Relaxed structures: I4/mmm WSi2(001) on Fm-3m NaF(100)

5 cells of WSi2(001) on 5 of NaF(100), with [1-20] along [01-3]; the film is strained by +0.3% and +0.3% in the plane and +0.1% along its normal. The learned potential PET-MAD placed the film on the substrate, for up to three pairs of terminations. DFT then relaxed up to 6 Å on each side of the interface, with the rest of the substrate held and the rest of the film rigid, and the same atoms of each slab alone.

The interface (40 F, 40 Na, 30 Si and 15 W atoms), relaxed in r2SCAN+rVV10:
125
Lattice="3.2144 6.4288 0 -6.4288 3.2144 0 0 0 43.2" pbc="T T F"
Na -1.607 1.605 7.037
F -6.427 3.213 7.001
F -3.212 3.213 7.001
F 0.002 3.213 7.001
Na -4.821 4.819 7.037
Na -1.607 4.819 7.037
Na 1.608 4.819 7.037
F -3.212 6.427 7.001
F 0.002 6.427 7.001
Na -1.607 8.033 7.037
F -1.6 1.611 9.317
Na -6.423 3.217 9.311
Na -3.209 3.217 9.311
Na 0.006 3.217 9.311
F -4.814 4.825 9.317
F -1.6 4.825 9.317
F 1.615 4.825 9.317
Na -3.209 6.432 9.311
Na 0.006 6.432 9.311
F -1.6 8.04 9.317
F 0 0 11.605
Na -1.607 1.607 11.605
F -3.214 3.214 11.605
F 0 3.214 11.605
Na -4.822 4.822 11.605
Na -1.607 4.822 11.605
Na 1.607 4.822 11.605
F -3.214 6.429 11.605
F 0 6.429 11.605
Na -1.607 8.036 11.605
Na 0 0 13.878
F -1.607 1.607 13.878
Na -3.214 3.214 13.878
Na 0 3.214 13.878
F -4.822 4.822 13.878
F -1.607 4.822 13.878
F 1.607 4.822 13.878
Na -3.214 6.429 13.878
Na 0 6.429 13.878
F -1.607 8.036 13.878
F 0 0 16.151
Na -1.607 1.607 16.151
F -3.214 3.214 16.151
F 0 3.214 16.151
Na -4.822 4.822 16.151
Na -1.607 4.822 16.151
Na 1.607 4.822 16.151
F -3.214 6.429 16.151
F 0 6.429 16.151
Na -1.607 8.036 16.151
Na 0 -0.001 18.44
F -1.609 1.609 18.444
Na -3.219 3.21 18.438
Na 0.004 3.209 18.438
F -4.819 4.823 18.443
F -1.607 4.821 18.408
F 1.605 4.819 18.444
Na -3.218 6.434 18.438
Na 0.006 6.432 18.438
F -1.605 8.033 18.444
Na -1.606 4.822 20.607
Na -1.602 1.593 20.724
F -6.428 3.213 20.724
Na -4.833 4.817 20.723
Na 1.619 4.825 20.726
Na -1.612 8.046 20.724
F -3.179 3.236 20.758
F -0.023 3.248 20.759
F -3.192 6.393 20.759
F -0.034 6.405 20.76
F -1.575 1.7 22.928
F -4.727 4.789 22.926
F 1.516 4.852 22.929
F -1.638 7.942 22.927
Na -3.299 3.108 23.112
Na 0.104 3.131 23.118
Na -3.318 6.512 23.124
Na 0.083 6.53 23.128
Na -6.428 3.213 23.152
F -1.565 4.854 24.297
Si -1.562 4.856 26.039
Si 0.403 2.269 26.07
Si -4.149 2.897 26.069
Si 1.03 6.82 26.07
Si -3.521 7.448 26.07
W -1.856 2.613 27.285
W -6.381 3.25 27.345
W 0.685 4.561 27.286
W -3.805 5.156 27.284
W -1.262 7.103 27.284
Si 0.372 2.292 28.575
Si -4.126 2.926 28.574
Si -1.56 4.858 28.596
Si 1.007 6.79 28.575
Si -3.491 7.425 28.575
Si -1.879 2.607 29.882
Si -6.381 3.251 29.886
Si 0.692 4.539 29.882
Si -3.811 5.177 29.882
Si -1.24 7.11 29.882
W 0.369 2.287 31.173
W -4.131 2.93 31.173
W -1.56 4.858 31.173
W 1.012 6.787 31.173
W -3.488 7.43 31.173
Si -1.88 2.607 32.459
Si -6.381 3.25 32.459
Si 0.691 4.535 32.459
Si -3.809 5.178 32.459
Si -1.238 7.107 32.459
Si 0.372 2.285 33.762
Si -4.128 2.928 33.762
Si -1.556 4.857 33.762
Si 1.015 6.785 33.762
Si -3.485 7.428 33.762
W -1.879 2.609 35.014
W -6.379 3.251 35.014
W 0.693 4.537 35.014
W -3.807 5.18 35.014
W -1.236 7.109 35.014
Si 0.373 2.286 36.282
Si -4.127 2.929 36.282
Si -1.555 4.858 36.282
Si 1.016 6.786 36.282
Si -3.484 7.429 36.282

The strained slab of I4/mmm WSi2(001) alone (30 Si and 15 W atoms), relaxed in r2SCAN+rVV10:
45
Lattice="3.2144 6.4288 0 -6.4288 3.2144 0 0 0 24" pbc="T T F"
Si 0.37 2.288 6.912
Si -4.13 2.93 6.912
Si -1.559 4.859 6.912
Si 1.013 6.788 6.913
Si -3.487 7.431 6.912
W -1.88 2.609 8.126
W -6.38 3.252 8.126
W 0.691 4.537 8.126
W -3.809 5.18 8.126
W -1.237 7.109 8.126
Si 0.37 2.287 9.411
Si -4.13 2.93 9.411
Si -1.559 4.859 9.411
Si 1.013 6.788 9.411
Si -3.487 7.43 9.411
Si -1.88 2.609 10.712
Si -6.38 3.252 10.712
Si 0.691 4.537 10.712
Si -3.809 5.18 10.712
Si -1.238 7.109 10.712
W 0.37 2.288 12
W -4.13 2.93 12
W -1.559 4.859 12
W 1.013 6.788 12
W -3.488 7.431 12
Si -1.88 2.607 13.286
Si -6.38 3.25 13.286
Si 0.692 4.536 13.286
Si -3.809 5.179 13.286
Si -1.237 7.107 13.286
Si 0.373 2.286 14.589
Si -4.127 2.929 14.589
Si -1.556 4.857 14.589
Si 1.016 6.786 14.589
Si -3.484 7.429 14.589
W -1.878 2.609 15.841
W -6.378 3.252 15.841
W 0.694 4.538 15.841
W -3.807 5.181 15.841
W -1.235 7.109 15.841
Si 0.374 2.287 17.109
Si -4.126 2.93 17.109
Si -1.555 4.858 17.109
Si 1.017 6.787 17.109
Si -3.483 7.43 17.109
